Relaxed structures: Mo on Cd2SeTe(110)

The contact is strained to fit the semiconductor's face, in one or more orientations, and the learned potential PET-MAD chose the terminations. DFT then relaxed each cell, with the semiconductor's middle held.

A periodic cell with two interfaces (Cd21Mo48Se15Te10), relaxed in r2SCAN:
94
Lattice="4.5008 6.3242 0 -4.5008 6.3242 0 1.1102 0.361 39.3387" pbc="T T T"
Cd 0 6.213 0
Te -2.25 7.905 0
Te 2.25 7.905 0
Cd 0 12.537 0
Cd -2.25 3.273 2.25
Cd 2.25 3.273 2.25
Se 0 4.744 2.25
Se 0 11.068 2.25
Cd 0 6.213 4.5
Cd 4.501 6.213 4.5
Te -2.25 7.905 4.5
Te 2.25 7.905 4.5
Se -0.009 4.686 6.7
Se 0.023 10.945 6.655
Cd 2.234 3.229 6.82
Cd 2.282 9.434 6.904
Cd 4.409 6.506 8.431
Cd 0.134 6.558 8.519
Te -2.264 7.881 9.121
Te 2.305 8.02 9.311
Cd -2.661 8.495 11.899
Se -0.687 3.549 12.319
Se 1.966 5.502 12.312
Se 0.291 8.516 12.328
Se -3.448 5.566 12.394
Mo 1.133 3.876 14.175
Mo 1.134 6.996 14.189
Mo 1.067 10.061 14.237
Mo -1.219 5.382 14.265
Mo 3.475 5.419 14.315
Mo -3.406 7.036 14.416
Mo 3.348 8.536 14.391
Mo -1.223 8.567 14.376
Mo -1.144 3.832 16.426
Mo 1.116 5.383 16.422
Mo -1.128 10.152 16.441
Mo -1.11 6.985 16.461
Mo 3.328 6.963 16.495
Mo 1.102 8.563 16.513
Mo 1.136 11.754 16.522
Mo 1.092 2.268 16.552
Mo 1.109 3.834 18.667
Mo -1.123 5.418 18.682
Mo 3.353 5.416 18.682
Mo -3.386 6.991 18.683
Mo 1.107 6.994 18.696
Mo -1.136 8.567 18.707
Mo 3.361 8.574 18.711
Mo 1.114 10.152 18.678
Mo 1.116 2.262 20.894
Mo -1.142 3.838 20.888
Mo 1.113 5.418 20.914
Mo -1.143 7.001 20.905
Mo 3.365 7.002 20.901
Mo 1.115 8.585 20.882
Mo -1.135 10.158 20.891
Mo 1.112 11.738 20.902
Mo 1.113 3.865 23.095
Mo -1.14 5.44 23.117
Mo 3.366 5.442 23.124
Mo -3.391 7.017 23.123
Mo 1.114 6.995 23.149
Mo -1.136 8.576 23.081
Mo 3.36 8.573 23.079
Mo 1.113 10.133 23.073
Mo 1.11 2.312 25.175
Mo -1.139 3.866 25.244
Mo -1.136 10.198 25.25
Mo 1.118 11.675 25.195
Mo 1.105 5.428 25.313
Mo 1.105 8.611 25.273
Mo -1.151 6.966 25.366
Mo 3.379 6.957 25.381
Se -3.407 7.031 27.163
Se -0.547 5.255 27.309
Se 2.745 5.255 27.315
Cd -0.39 8.797 27.647
Cd 2.6 8.798 27.644
Cd -3.404 6.614 30.051
Te -1.138 8.297 30.31
Te 3.342 8.307 30.311
Cd 1.105 6.786 30.855
Se 1.104 11.549 32.482
Cd -1.252 3.658 32.579
Cd -1.038 9.978 32.575
Se 1.107 4.973 32.706
Cd -3.391 6.574 34.838
Cd 1.11 6.574 34.838
Te -1.14 8.266 34.838
Te 3.361 8.266 34.838
Cd -1.14 3.634 37.089
Cd 3.361 3.634 37.089
Se 1.11 5.105 37.089
Se 1.11 11.429 37.089

A periodic cell with two interfaces (Cd32Mo72Se22Te15), relaxed in r2SCAN:
141
Lattice="4.5008 6.3242 0 -9.0015 6.3242 0 1.546 2.5359 39.1153" pbc="T T T"
Te -2.25 1.58 0
Cd -4.501 6.213 0
Cd 0 6.213 0
Te -6.751 7.905 0
Te -2.25 7.905 0
Cd -4.501 12.537 0
Cd -2.25 3.273 2.25
Cd 2.25 3.273 2.25
Se -4.501 4.744 2.25
Se 0 4.744 2.25
Cd -2.25 9.598 2.25
Se -4.501 11.068 2.25
Cd -4.501 6.213 4.5
Cd 0 6.213 4.5
Te -6.751 7.905 4.5
Te -2.25 7.905 4.5
Te 2.25 7.905 4.5
Cd -4.501 12.537 4.5
Se 0.044 4.558 6.6
Se -4.476 4.708 6.664
Se -4.431 11.025 6.708
Cd -2.303 3.196 6.813
Cd -6.643 9.522 6.835
Cd -2.172 9.544 6.829
Cd 0.079 6.455 8.355
Cd 4.574 6.564 8.592
Te -6.435 7.736 8.982
Te -2.196 7.834 9.057
Te 2.267 7.947 9.121
Cd -4.056 5.521 9.237
Cd -2.974 4.086 11.385
Cd -0.693 8.522 11.425
Cd -6.373 8.923 11.511
Se 3.394 5.448 11.906
Se -0.002 5.684 11.893
Se -3.111 9.942 11.996
Se -0.378 2.317 12.083
Se -5.135 6.157 12.071
Mo -1.213 4.439 13.812
Mo 1.742 5.472 13.819
Mo -4.94 10.182 13.843
Mo -2.03 11.303 13.881
Mo -4.233 12.883 13.854
Mo 1.1 2.837 14.049
Mo -3.442 5.956 13.963
Mo -0.483 7.083 13.967
Mo -5.741 7.647 14.017
Mo 2.457 8.173 13.992
Mo -2.66 8.525 14.009
Mo 0.326 9.622 13.96
Mo -0.468 2.31 16.111
Mo -2.716 3.877 16.146
Mo 0.275 4.923 16.124
Mo -4.937 5.479 16.113
Mo 3.322 6 16.062
Mo -1.932 6.474 16.143
Mo -7.192 7.04 16.125
Mo 1.028 7.542 16.117
Mo -4.195 8.097 16.122
Mo -1.234 9.185 16.116
Mo -3.454 10.751 16.087
Mo -6.441 9.735 16.151
Mo 1.074 2.825 18.338
Mo -1.185 4.395 18.33
Mo 1.796 5.47 18.348
Mo -3.459 5.993 18.34
Mo -0.454 7.051 18.325
Mo -5.7 7.572 18.338
Mo 2.561 8.094 18.33
Mo -2.696 8.631 18.341
Mo 0.31 9.685 18.338
Mo -4.945 10.221 18.301
Mo -1.945 11.264 18.345
Mo -4.198 12.846 18.321
Mo -2.712 3.891 20.54
Mo 0.304 4.938 20.539
Mo 3.327 5.973 20.539
Mo -4.197 8.107 20.549
Mo -0.448 2.301 20.552
Mo -4.941 5.459 20.565
Mo -1.936 6.511 20.554
Mo -7.194 7.04 20.568
Mo 1.061 7.574 20.551
Mo -1.21 9.145 20.57
Mo -6.44 9.68 20.557
Mo -3.443 10.731 20.562
Mo 1.094 2.856 22.739
Mo 2.56 8.094 22.701
Mo -1.17 4.386 22.777
Mo 1.781 5.492 22.775
Mo -3.506 5.989 22.754
Mo -0.488 7.022 22.755
Mo -5.712 7.562 22.798
Mo -2.674 8.623 22.788
Mo 0.341 9.647 22.783
Mo -4.888 10.205 22.781
Mo -1.95 11.255 22.815
Mo -4.214 12.872 22.767
Mo 3.318 6.025 24.935
Mo -2.001 6.416 24.862
Mo 1.066 7.569 24.924
Mo 4.052 8.645 24.925
Mo -6.431 9.776 24.86
Mo 1.788 10.182 24.934
Mo -0.401 11.709 24.917
Mo 0.296 4.935 25.01
Mo -1.24 9.107 25.039
Mo -3.454 10.806 24.957
Mo -2.678 13.398 25.007
Mo -4.174 8.08 25.068
Se 1.097 3.038 26.84
Se -0.502 6.764 26.823
Se -5.491 6.829 26.925
Se 2.678 7.762 26.866
Se -2.923 9.27 27.008
Cd -5.162 11.14 27.342
Cd 0.289 10.464 27.361
Te -0.82 4.284 29.82
Cd -2.954 8.891 30.1
Te -0.614 10.41 30.057
Te -5.268 10.473 30.061
Cd 1.348 2.803 30.568
Cd 1.677 9.023 30.797
Cd -0.816 5.687 32.247
Se -2.954 7.322 32.302
Cd -0.64 12.13 32.334
Cd 3.836 5.789 32.364
Se -2.937 13.573 32.379
Se 1.516 7.114 32.505
Te -0.704 4.116 34.615
Cd -7.456 8.749 34.615
Cd -2.955 8.749 34.615
Cd 1.546 8.749 34.615
Te -5.205 10.441 34.615
Te -0.704 10.441 34.615
Cd -0.704 5.809 36.865
Cd 3.796 5.809 36.865
Se -2.955 7.279 36.865
Se 1.546 7.279 36.865
Cd -0.704 12.133 36.865
Se -2.955 13.604 36.865
